Relaxed surfaces of Nb2O5 (P21/c)

Miller indices refer to the conventional cell with roughly a = 3.9 Å, b = 14.5 Å, c = 6.6 Å, beta = 90.2°. A slab's termination, or an adsorbate's site, needn't be the most stable one. Unless it was free, the lattice is the bulk crystal's, which may come from another functional.

A (021) slab (24 Nb and 60 O atoms), relaxed in r2SCAN:
84
Lattice="3.9187 0 0 0.1252 19.4933 0 0 0 30.6601" pbc="T T F"
O 1.868 6.413 7.593
Nb 0.093 6.318 8.112
O 3.83 4.459 8.179
O 3.797 8.37 8.171
O 1.876 10.326 8.417
Nb 0.1 10.1 8.834
O 3.823 12.095 9.295
O 3.893 15.274 9.29
O 1.911 3.865 9.957
O 0.104 6.262 9.986
Nb 0.1 3.733 10.058
O 2.004 17.034 10.145
Nb 3.72 13.647 10.288
O 3.885 1.898 10.496
O 1.919 13.758 10.511
Nb 0.238 16.775 10.496
O 0.073 9.619 10.649
O 1.982 7.721 11.199
O 3.927 18.556 11.311
Nb 3.764 7.621 11.433
O 3.829 4.281 11.857
O 0.114 15.594 11.921
Nb 3.698 0.773 12.07
O 2.043 10.894 12.128
O 1.906 0.906 12.231
O 3.97 12.863 12.223
Nb 0.252 10.896 12.429
O 3.904 6.481 12.946
O 3.955 8.919 12.982
O 2.092 14.35 13.521
O 3.91 2.42 13.566
Nb 0.311 14.489 13.61
Nb 3.745 4.415 13.722
O 1.948 4.504 13.939
O 0.14 19.488 14.061
O 0.162 11.031 14.295
Nb 0.222 7.756 14.596
O 2.006 7.918 14.581
O 0.156 16.02 14.764
O 2.06 17.868 15.057
O 3.94 5.93 15.321
O 0.104 13.563 15.339
Nb 3.837 17.933 15.309
Nb 0.207 1.561 15.351
O 1.984 1.625 15.603
O 3.888 3.474 15.896
O 2.038 11.576 16.079
Nb 3.821 11.737 16.064
O 3.882 8.462 16.365
O 3.904 0.005 16.599
O 2.096 14.989 16.721
Nb 0.299 15.078 16.938
Nb 3.733 5.004 17.05
O 1.952 5.143 17.14
O 0.134 17.073 17.095
O 0.089 10.575 17.678
O 0.14 13.012 17.714
Nb 3.792 8.598 18.231
O 0.073 6.631 18.438
O 2.137 18.587 18.429
O 2.001 8.599 18.532
Nb 0.346 18.72 18.591
O 3.93 3.899 18.739
O 0.215 15.212 18.804
Nb 0.28 11.872 19.228
O 0.117 0.937 19.349
O 2.062 11.772 19.461
O 3.971 9.874 20.011
O 2.125 5.735 20.149
Nb 3.806 2.718 20.164
O 0.159 17.595 20.165
Nb 0.324 5.846 20.372
O 2.04 2.459 20.515
Nb 3.944 15.76 20.602
O 3.94 13.231 20.674
O 2.133 15.628 20.703
O 0.151 4.219 21.371
O 0.221 7.399 21.365
Nb 3.944 9.393 21.826
O 2.168 9.167 22.243
O 0.247 11.123 22.489
Nb 3.951 13.175 22.548
O 0.214 15.035 22.481
O 2.176 13.08 23.067

A (021) slab (40 Nb and 100 O atoms), relaxed in r2SCAN:
140
Lattice="3.9187 0 0 0.1252 19.4933 0 0 0 40.2941" pbc="T T F"
O 1.883 6.472 7.655
O 3.811 8.424 8.139
O 3.823 4.535 8.233
Nb 0.117 6.425 8.17
O 1.91 10.314 8.521
Nb 0.135 10.135 8.902
O 3.845 12.117 9.168
O 3.892 15.279 9.187
Nb 0.096 3.758 10.042
O 1.905 3.891 9.995
O 0.125 6.379 10.042
Nb 3.725 13.656 10.203
O 2.002 16.969 10.161
O 3.873 1.906 10.443
O 1.926 13.721 10.413
Nb 0.227 16.709 10.464
O 0.082 9.669 10.721
O 3.921 18.536 11.22
O 2 7.789 11.311
Nb 3.781 7.682 11.526
O 4.017 15.428 11.794
O 3.816 4.318 11.851
Nb 3.694 0.74 11.979
O 3.959 12.859 12.141
O 1.899 0.876 12.169
O 2.05 10.9 12.257
Nb 0.261 10.926 12.542
O 3.928 6.491 12.992
O 0.064 8.966 13.117
O 3.918 2.406 13.522
O 2.041 14.164 13.593
Nb 0.254 14.395 13.6
Nb 3.755 4.424 13.7
O 1.958 4.46 13.953
O 4.023 19.424 13.975
O 0.115 16.172 14.27
O 0.147 11.262 14.378
O 2.043 7.849 14.648
Nb 0.257 7.729 14.691
O 2.017 17.848 15.137
Nb 3.799 17.858 15.157
Nb 0.208 1.534 15.264
O 0.042 5.88 15.35
O 1.986 1.549 15.504
O 3.995 13.79 15.508
O 3.893 3.379 15.951
O 2.024 11.746 16.169
Nb 3.803 11.891 16.201
O 3.934 8.476 16.42
O 4.032 19.456 16.525
O 2.078 15.044 16.993
O 4.014 16.99 17.014
Nb 3.741 4.924 17.073
O 1.962 5.08 17.147
Nb 0.292 15.01 17.259
O 0.088 10.596 17.703
O 0.113 13.062 17.879
Nb 3.827 8.652 18.303
Nb 0.319 18.625 18.341
O 0.076 6.628 18.409
O 2.1 18.415 18.363
O 2.038 8.58 18.579
O 0.056 4.069 18.863
O 0.04 0.902 19.088
O 0.175 15.281 19.131
Nb 0.323 11.762 19.409
O 2.105 11.874 19.393
Nb 3.739 2.507 20.085
O 1.958 2.559 20.059
O 0.124 9.857 20.061
O 2.086 5.71 20.235
Nb 0.305 5.762 20.209
O 0.126 17.906 20.233
O 2.064 15.889 20.901
Nb 3.846 16.001 20.885
O 0.085 7.367 21.206
O 3.994 12.482 21.163
O 0.069 4.2 21.431
O 2.131 19.183 21.715
O 0.049 1.641 21.885
O 2.069 9.348 21.931
Nb 3.85 9.138 21.953
Nb 0.343 19.11 21.992
O 0.138 14.7 22.416
O 0.162 17.167 22.591
Nb 3.877 12.752 23.035
O 2.082 3.189 23.147
Nb 0.303 3.346 23.222
O 0.155 10.773 23.28
O 2.091 12.719 23.302
O 0.137 8.306 23.769
O 0.236 19.287 23.874
Nb 0.366 15.871 24.094
O 2.145 16.017 24.125
O 0.151 4.891 24.344
O 2.057 6.72 24.79
O 0.174 13.973 24.787
O 0.083 2.389 24.944
Nb 3.836 6.736 25.03
Nb 0.37 9.905 25.137
O 2.152 9.915 25.157
O 2.001 0.42 25.646
Nb 3.787 0.54 25.604
O 4.022 16.5 25.917
O 0.136 11.591 26.024
O 2.086 3.809 26.341
O 0.146 8.338 26.319
Nb 0.289 3.845 26.594
Nb 3.915 13.368 26.694
O 2.128 13.599 26.701
O 0.126 5.864 26.772
O 0.187 18.796 27.177
O 0.116 1.778 27.303
Nb 3.908 16.837 27.752
O 2.119 16.862 28.037
O 2.145 7.393 28.126
O 0.21 14.904 28.153
Nb 0.35 7.529 28.316
O 0.228 3.951 28.443
O 0.152 12.335 28.5
Nb 0.262 0.587 28.768
O 2.044 0.48 28.983
O 0.249 9.226 29.074
O 0.169 18.094 29.573
Nb 3.942 11.053 29.83
O 0.171 6.363 29.852
O 2.243 14.042 29.881
O 2.167 10.793 30.133
Nb 0.444 14.107 30.092
O 3.919 1.89 30.252
O 2.139 4.379 30.299
Nb 0.029 4.512 30.253
O 0.277 12.484 31.107
O 0.324 15.645 31.126
Nb 0.116 17.628 31.392
O 2.259 17.449 31.773
Nb 3.927 1.844 32.124
O 0.221 3.734 32.061
O 0.358 19.338 32.155
O 2.161 1.797 32.639

A (010) slab (8 Nb and 20 O atoms), relaxed in r2SCAN:
28
Lattice="3.9187 0 0 0.0626 6.3481 0 0 0 28.1723" pbc="T T F"
O 2.047 4.535 7.306
O 0.132 0.206 7.404
Nb 3.795 4.691 7.823
O 0.124 2.88 8.434
Nb 0.259 1.132 9.071
O 2.055 1.094 9.266
O 3.868 5.308 9.581
O 0.029 0.975 11.178
O 1.899 5.267 11.506
Nb 3.676 5.304 11.626
O 3.939 3.471 12.065
Nb 0.177 1.818 12.963
O 1.958 1.691 13.213
O 3.914 6.064 13.422
O 3.882 2.89 14.75
O 1.989 4.865 14.959
Nb 0.208 4.992 15.209
O 3.908 0.296 16.107
Nb 3.645 2.13 16.546
O 1.868 2.093 16.666
O 0.06 4.149 16.994
O 3.837 2.134 18.591
O 2.086 4.268 18.906
Nb 0.29 4.306 19.101
O 0.156 6.054 19.739
Nb 3.764 1.517 20.349
O 0.164 3.381 20.768
O 2.015 1.361 20.867

A (11-1) slab (32 Nb and 80 O atoms), relaxed in r2SCAN with the first 64 atoms held:
112
Lattice="7.4933 0 0 -2.0821 15.1597 0 0 0 30.6044" pbc="T T F"
O 2.895 0.194 11.766
Nb 3.694 2.06 11.896
Nb 5.869 8.055 11.92
O 2.364 9.842 11.89
O -0.282 3.863 12.236
Nb 3.706 5.65 12.206
Nb 5.881 11.645 12.23
O -0.813 13.512 12.36
O 5.088 9.814 12.56
Nb 1 0.299 12.706
O 3.974 7.558 12.725
O 1.782 2.163 12.879
O 2.048 13.121 12.891
O 2.303 4.827 13.211
O -0.657 7.685 13.372
Nb 3.176 9.301 13.405
O 4.567 12.365 13.398
O 4.506 1.902 13.497
O -0.342 11.077 13.868
O 7.091 0.614 13.967
Nb 0.989 3.677 13.96
O 4.821 5.294 13.993
O 1.861 8.152 14.154
O 2.382 10.816 14.486
O 0.034 15.017 14.474
O 0.19 5.42 14.64
Nb 3.164 12.679 14.659
O 6.57 3.164 14.805
O 2.895 14.626 15.005
Nb 5.776 1.333 15.135
O 4.446 9.115 15.13
Nb 0.458 7.328 15.16
Nb 5.788 4.923 15.445
O 1.8 3.136 15.475
Nb 0.47 10.918 15.469
O 1.269 12.785 15.599
O -0.324 9.087 15.799
Nb 1 14.732 15.945
O 6.056 6.831 15.964
O 3.864 1.436 16.119
O 4.13 12.394 16.13
O 4.385 4.1 16.45
O 1.425 6.958 16.611
Nb 5.258 8.574 16.645
O -0.844 11.638 16.638
O 6.588 1.175 16.736
O 1.74 10.35 17.108
Nb 3.071 2.95 17.199
O -0.59 4.567 17.232
O -0.403 15.047 17.206
O 3.943 7.425 17.393
O 4.464 10.089 17.725
O 2.116 14.29 17.714
O 2.272 4.693 17.879
Nb 5.246 11.952 17.899
O 1.159 2.437 18.045
O 4.978 13.899 18.244
Nb 0.365 0.606 18.374
Nb 2.54 6.601 18.399
O -0.965 8.388 18.369
O 3.882 2.409 18.714
Nb 0.377 4.196 18.684
Nb 2.552 10.191 18.709
O 3.351 12.058 18.838
O 4.178 12.63 7.727
O 2.376 5.832 7.823
O 6.806 0.797 8.007
O -0.1 10.718 8.583
O 1.474 8.35 9.001
Nb 1.604 6.515 9.179
Nb 3.652 12.485 9.328
O 2.598 10.885 9.375
Nb 6.414 0.882 9.654
O 6.415 2.995 9.666
O 0.029 5.54 9.7
Nb 0.926 10.088 9.773
O 1.797 13.327 9.827
O 4.088 14.257 10.117
O 4.629 1.434 10.491
O 5.032 11.782 10.64
Nb 6.406 4.427 10.733
O 2.678 6.119 10.753
O -0.499 8.835 10.757
O 0.303 0.861 11.125
O 5.447 6.215 11.24
O 0.184 11.547 11.256
O 4.351 3.932 11.439
Nb 1.026 13.353 11.46
Nb 3.138 14.059 19.145
O 1.895 8.32 19.165
O 6.062 0.705 19.348
O 0.8 6.037 19.365
O -1.55 11.391 19.479
O 6.745 3.417 19.847
O 3.568 6.133 19.851
Nb -0.16 7.825 19.872
O 1.214 0.47 19.964
O 1.617 10.818 20.114
O 0.076 13.154 20.487
Nb 5.32 2.163 20.831
O 2.367 14.085 20.778
O 6.217 6.712 20.905
O -0.169 9.256 20.938
Nb -0.168 11.369 20.951
O 3.648 1.367 21.23
Nb 0.512 14.926 21.277
Nb 4.642 5.737 21.426
O 4.772 3.901 21.604
O 6.346 1.533 22.021
O -0.56 11.454 22.597
O 3.871 6.42 22.781
O -0.014 14.781 22.878

A (001) slab (16 Nb and 40 O atoms), relaxed in r2SCAN:
56
Lattice="3.9187 0 0 0 14.7917 0 0 0 28.7498" pbc="T T F"
O 1.901 1.528 6.85
O 3.842 14.173 7.218
Nb 3.843 1.146 7.322
O 1.898 12.171 7.933
Nb 0.063 12.326 8.446
O 3.858 1.609 9.054
O 3.875 10.874 9.566
O 0.059 13.559 9.756
O 3.894 4.32 10.225
O 1.996 6.195 10.539
O 0 8.087 10.658
O 1.914 2.471 10.849
Nb 3.699 2.571 10.893
Nb 0.2 6.135 10.902
Nb 0.144 9.821 11.307
O 1.94 10.039 11.313
O 1.916 13.478 11.59
Nb 3.692 13.582 11.716
O 3.918 0.739 11.789
O 3.899 11.756 12.475
O 0.098 5.751 12.667
O 0.025 3.007 12.936
O 3.897 9.269 13.212
O 0.053 13.902 13.724
O 2.048 1.042 13.817
Nb 0.265 1.155 13.834
O 1.997 4.397 14.293
Nb 3.781 4.596 14.299
O 1.953 11.793 14.457
Nb 0.169 11.992 14.451
O 1.902 8.438 14.933
Nb 3.685 8.551 14.916
O 3.897 6.506 15.026
O 0.053 1.873 15.538
O 0.006 10.403 15.814
O 3.852 13.146 16.083
O 0.051 4.361 16.274
Nb 0.258 6.186 17.034
O 0.032 8.134 16.961
O 2.034 6.083 17.16
Nb 3.806 2.426 17.443
O 2.01 2.643 17.437
Nb 3.75 13.531 17.848
O 2.036 9.867 17.901
Nb 0.251 9.967 17.857
O 0.031 0.691 18.091
O 1.954 13.591 18.211
O 0.056 11.715 18.525
O 3.891 6.163 18.994
O 0.075 3.478 19.184
O 0.092 9.005 19.695
Nb 3.887 4.93 20.304
O 2.052 4.775 20.817
Nb 0.107 8.542 21.428
O 0.108 6.777 21.532
O 2.049 8.924 21.9

A (001) slab (24 Nb and 60 O atoms), relaxed in r2SCAN:
84
Lattice="3.9187 0 0 0 14.7917 0 0 0 35.0979" pbc="T T F"
O 1.901 1.574 6.885
O 3.841 14.216 7.248
Nb 3.845 1.189 7.356
O 1.894 12.226 7.947
Nb 0.058 12.369 8.459
O 3.861 1.636 9.091
O 3.866 10.879 9.531
O 0.051 13.564 9.801
O 3.903 4.347 10.236
O 0.011 8.094 10.52
O 2.002 6.213 10.553
O 1.919 2.509 10.879
Nb 3.703 2.594 10.93
Nb 0.205 6.161 10.882
Nb 0.141 9.802 11.248
O 1.935 10.032 11.285
O 1.917 13.523 11.637
O 3.917 0.765 11.821
Nb 3.693 13.553 11.768
O 3.918 11.747 12.481
O 0.089 5.807 12.668
O 0.027 3.044 12.958
O 3.878 9.076 13.09
Nb 0.253 1.157 13.824
O 0.037 13.948 13.763
O 2.032 1.122 13.859
O 2.01 4.44 14.321
Nb 3.797 4.678 14.283
O 1.999 11.839 14.42
Nb 0.217 12.004 14.522
Nb 3.697 8.507 14.838
O 1.908 8.431 14.929
O 3.914 6.508 15.065
O 0.003 1.827 15.599
O 0.01 10.351 15.648
O 0.059 13.017 16.166
O 0.076 4.376 16.302
O 0.039 8.191 17.023
O 2.051 6.236 17.131
Nb 0.268 6.22 17.165
Nb 3.782 2.616 17.339
O 2.003 2.842 17.482
O 2.01 10.238 17.616
Nb 0.231 10.012 17.759
Nb 3.745 13.616 17.933
O 1.962 13.632 17.967
O 0.055 0.795 18.075
O 0.018 11.772 18.796
O 0.035 5.621 18.932
O 0.083 2.955 19.45
O 0.091 9.223 19.499
O 0.099 13.904 20.033
O 2.105 1.035 20.169
Nb 0.316 1.111 20.26
Nb 3.796 4.609 20.576
O 2.014 4.443 20.678
O 2.002 11.836 20.777
Nb 0.216 12.074 20.815
O 1.981 8.518 21.239
O 0.057 6.552 21.335
Nb 3.76 8.553 21.274
O 0.134 1.68 22.008
O 0.067 10.44 22.14
O 0.005 13.203 22.43
O 0.095 4.351 22.617
Nb 0.319 6.157 23.33
O 0.095 8.161 23.277
O 2.096 6.127 23.461
O 2.077 2.636 23.813
Nb 3.872 2.407 23.85
O 2.094 9.905 24.219
Nb 0.31 9.99 24.167
Nb 3.808 13.557 24.216
O 2.011 13.609 24.545
O 0.083 0.698 24.578
O 0.109 11.743 24.862
O 0.043 6.168 25.297
O 0.146 3.483 25.567
O 0.151 9.032 26.007
Nb 0.036 4.973 26.639
O 2.118 4.83 27.151
Nb 0.168 8.585 27.742
O 0.172 6.82 27.85
O 2.112 8.969 28.213

A (010) slab (8 Nb and 20 O atoms), relaxed in r2SCAN:
28
Lattice="3.9187 0 0 0.0626 6.3481 0 0 0 27.9052" pbc="T T F"
O 1.973 4.088 7.328
O 3.856 2.083 7.385
Nb 0.216 3.915 7.819
O 3.841 5.782 8.344
Nb 3.686 1.137 9.062
O 1.908 1.338 9.293
O 0.103 3.361 9.607
O 0.02 0.335 10.978
O 2.024 4.697 11.021
Nb 3.809 4.604 11.316
O 3.928 2.972 12.287
Nb 0.233 1.154 12.78
O 2.018 1.157 12.861
O 3.959 5.401 13.12
O 0.023 0.947 14.785
O 1.963 5.192 15.045
Nb 3.748 5.194 15.125
O 0.054 3.376 15.619
Nb 0.173 1.744 16.59
O 1.958 1.651 16.884
O 3.961 6.013 16.927
O 3.879 2.987 18.298
O 2.074 5.01 18.612
Nb 0.295 5.211 18.843
O 0.141 0.566 19.562
Nb 3.765 2.433 20.086
O 0.125 4.265 20.52
O 2.009 2.26 20.577
